Relaxed structures: I41/amd MoB(001) on F-43m GaSb(110)

8 cells of MoB(001) on 3 of GaSb(110), with [010] along [001]; the film is strained by +4.0% and −1.9% in the plane and −0.7% along its normal. The learned potential PET-MAD placed the film on the substrate, for up to three pairs of terminations. DFT then relaxed up to 6 Å on each side of the interface, with the rest of the substrate held and the rest of the film rigid, and the same atoms of each slab alone.

The interface (48 B, 33 Ga, 48 Mo and 33 Sb atoms), relaxed in r2SCAN+rVV10:
162
Lattice="0 6.1097 0 -12.9606 0 0 0 0 48" pbc="T T F"
Sb -10.806 1.736 6.599
Sb -6.486 1.736 6.599
Sb -2.165 1.736 6.599
Ga -8.648 0.458 7.379
Ga -4.328 0.458 7.379
Ga -0.007 0.458 7.379
Ga -10.796 3.026 8.937
Ga -6.476 3.026 8.937
Ga -2.155 3.026 8.937
Sb -12.958 4.568 9.065
Sb -8.637 4.568 9.065
Sb -4.317 4.568 9.065
Ga -12.958 0.015 11.208
Ga -8.637 0.015 11.208
Ga -4.317 0.015 11.208
Sb -10.797 1.552 11.172
Sb -6.477 1.552 11.172
Sb -2.157 1.552 11.172
Ga -10.8 3.055 13.353
Ga -6.48 3.055 13.353
Ga -2.16 3.055 13.353
Sb -8.64 4.582 13.353
Sb -4.32 4.582 13.353
Sb 0 4.582 13.353
Ga -8.64 0 15.513
Ga -4.32 0 15.513
Ga 0 0 15.513
Sb -10.8 1.527 15.513
Sb -6.48 1.527 15.513
Sb -2.16 1.527 15.513
Ga -10.8 3.055 17.674
Ga -6.48 3.055 17.674
Ga -2.16 3.055 17.674
Sb -8.64 4.582 17.674
Sb -4.32 4.582 17.674
Sb 0 4.582 17.674
Ga -8.64 0 19.834
Ga -4.32 0 19.834
Ga 0 0 19.834
Sb -10.8 1.527 19.834
Sb -6.48 1.527 19.834
Sb -2.16 1.527 19.834
Ga -10.8 3.055 21.994
Ga -6.48 3.055 21.994
Ga -2.16 3.055 21.994
Sb -8.64 4.582 21.994
Sb -4.32 4.582 21.994
Sb 0 4.582 21.994
Ga -0.001 0.034 24.105
Sb -10.751 1.437 24.061
Sb -2.211 1.437 24.061
Ga -8.548 6.052 24.204
Ga -4.415 6.052 24.203
Sb -6.481 1.594 24.263
Ga -10.82 3.131 26.01
Ga -2.143 3.131 26.01
Sb -0.001 4.634 26.251
Sb -8.631 4.518 26.409
Sb -4.332 4.518 26.409
Ga -6.482 2.867 26.71
Sb -6.484 0.647 28.441
Sb -11.092 1.88 28.371
Sb -1.876 1.88 28.371
Ga -0.004 5.969 28.549
Ga -9.319 5.955 28.554
Ga -3.649 5.955 28.554
B -9.702 4.836 30.402
B -6.484 4.816 30.45
B -3.267 4.836 30.402
B -0.004 4.812 30.387
B -9.66 1.804 30.468
B -6.484 1.847 30.48
B -3.308 1.804 30.468
B -0.004 1.799 30.577
Mo -11.343 0.26 30.811
Mo -8.083 0.291 30.819
Mo -4.886 0.291 30.818
Mo -1.625 0.26 30.811
Mo -11.309 3.284 30.76
Mo -1.661 3.284 30.76
Mo -8.082 3.339 30.89
Mo -4.887 3.339 30.889
Mo -9.727 1.796 32.716
Mo -6.484 1.786 32.733
Mo -3.243 1.796 32.716
Mo -0.004 1.801 32.739
Mo -9.727 4.867 32.675
Mo -6.484 4.869 32.73
Mo -3.242 4.867 32.675
Mo -0.004 4.87 32.662
B -11.352 0.269 33.368
B -8.117 0.273 33.383
B -4.852 0.273 33.383
B -1.617 0.269 33.368
B -11.344 3.33 33.353
B -8.105 3.33 33.365
B -4.864 3.33 33.365
B -1.625 3.33 33.353
B -9.729 0.27 34.418
B -6.485 0.273 34.444
B -3.24 0.27 34.418
B -0.004 0.262 34.421
B -9.73 3.331 34.406
B -6.485 3.33 34.426
B -3.239 3.331 34.406
B -0.004 3.341 34.413
Mo -11.342 1.8 35.124
Mo -8.113 1.803 35.126
Mo -4.857 1.803 35.126
Mo -1.627 1.8 35.123
Mo -11.338 4.853 35.113
Mo -8.117 4.852 35.121
Mo -4.852 4.852 35.121
Mo -1.631 4.853 35.113
Mo -9.725 0.271 36.886
Mo -6.485 0.271 36.886
Mo -3.244 0.271 36.886
Mo -0.004 0.271 36.886
Mo -9.725 3.325 36.886
Mo -6.485 3.325 36.886
Mo -3.244 3.325 36.886
Mo -0.004 3.325 36.886
B -11.345 1.798 37.583
B -8.105 1.798 37.583
B -4.865 1.798 37.583
B -1.625 1.798 37.583
B -11.345 4.853 37.583
B -8.105 4.853 37.583
B -4.865 4.853 37.583
B -1.625 4.853 37.583
B -11.346 0.27 38.649
B -8.106 0.27 38.649
B -4.865 0.27 38.649
B -1.625 0.27 38.649
B -11.346 3.324 38.649
B -8.106 3.324 38.649
B -4.865 3.324 38.649
B -1.625 3.324 38.649
Mo -9.724 1.797 39.261
Mo -6.484 1.797 39.261
Mo -3.244 1.797 39.261
Mo -0.003 1.797 39.261
Mo -9.724 4.852 39.261
Mo -6.484 4.852 39.261
Mo -3.244 4.852 39.261
Mo -0.003 4.852 39.261
Mo -11.346 0.272 41.17
Mo -8.106 0.272 41.17
Mo -4.866 0.272 41.17
Mo -1.626 0.272 41.17
Mo -11.346 3.327 41.17
Mo -8.106 3.327 41.17
Mo -4.866 3.327 41.17
Mo -1.626 3.327 41.17
B -9.725 1.802 41.477
B -6.485 1.802 41.477
B -3.245 1.802 41.477
B -0.004 1.802 41.477
B -9.725 4.857 41.477
B -6.485 4.857 41.477
B -3.245 4.857 41.477
B -0.004 4.857 41.477

The strained slab of I41/amd MoB(001) alone (48 B and 48 Mo atoms), relaxed in r2SCAN+rVV10:
96
Lattice="0 6.1097 0 -12.9606 0 0 0 0 24" pbc="T T F"
B -9.724 1.684 6.463
B -6.484 1.684 6.463
B -3.244 1.684 6.463
B -0.003 1.684 6.463
B -9.724 4.739 6.463
B -6.484 4.739 6.463
B -3.244 4.739 6.463
B -0.003 4.739 6.463
Mo -11.344 0.157 6.858
Mo -8.104 0.157 6.858
Mo -4.864 0.157 6.858
Mo -1.623 0.157 6.858
Mo -11.344 3.211 6.858
Mo -8.104 3.211 6.858
Mo -4.864 3.211 6.858
Mo -1.623 3.211 6.858
Mo -9.724 1.684 8.707
Mo -6.484 1.684 8.707
Mo -3.244 1.684 8.707
Mo -0.003 1.684 8.707
Mo -9.724 4.739 8.707
Mo -6.484 4.739 8.707
Mo -3.244 4.739 8.707
Mo -0.003 4.739 8.707
B -11.344 0.157 9.355
B -8.104 0.157 9.355
B -4.864 0.157 9.355
B -1.623 0.157 9.355
B -11.344 3.211 9.355
B -8.104 3.211 9.355
B -4.864 3.211 9.355
B -1.623 3.211 9.355
B -9.724 0.157 10.423
B -6.484 0.157 10.423
B -3.244 0.157 10.423
B -0.003 0.157 10.423
B -9.724 3.211 10.423
B -6.484 3.211 10.423
B -3.244 3.211 10.423
B -0.003 3.211 10.423
Mo -11.344 1.684 11.116
Mo -8.104 1.684 11.116
Mo -4.864 1.684 11.116
Mo -1.623 1.684 11.116
Mo -11.344 4.739 11.116
Mo -8.104 4.739 11.116
Mo -4.864 4.739 11.116
Mo -1.623 4.739 11.116
Mo -9.724 0.157 12.889
Mo -6.484 0.157 12.889
Mo -3.243 0.157 12.889
Mo -0.003 0.157 12.889
Mo -9.724 3.211 12.889
Mo -6.484 3.211 12.889
Mo -3.243 3.211 12.889
Mo -0.003 3.211 12.889
B -11.344 1.684 13.586
B -8.104 1.684 13.586
B -4.864 1.684 13.586
B -1.624 1.684 13.586
B -11.344 4.739 13.586
B -8.104 4.739 13.586
B -4.864 4.739 13.586
B -1.624 4.739 13.586
B -11.345 0.156 14.652
B -8.105 0.156 14.652
B -4.864 0.156 14.652
B -1.624 0.156 14.652
B -11.345 3.211 14.652
B -8.105 3.211 14.652
B -4.864 3.211 14.652
B -1.624 3.211 14.652
Mo -9.723 1.683 15.264
Mo -6.483 1.683 15.264
Mo -3.243 1.683 15.264
Mo -0.003 1.683 15.264
Mo -9.723 4.738 15.264
Mo -6.483 4.738 15.264
Mo -3.243 4.738 15.264
Mo -0.003 4.738 15.264
Mo -11.345 0.158 17.173
Mo -8.105 0.158 17.173
Mo -4.865 0.158 17.173
Mo -1.625 0.158 17.173
Mo -11.345 3.213 17.173
Mo -8.105 3.213 17.173
Mo -4.865 3.213 17.173
Mo -1.625 3.213 17.173
B -9.724 1.688 17.48
B -6.484 1.688 17.48
B -3.244 1.688 17.48
B -0.003 1.688 17.48
B -9.724 4.743 17.48
B -6.484 4.743 17.48
B -3.244 4.743 17.48
B -0.003 4.743 17.48
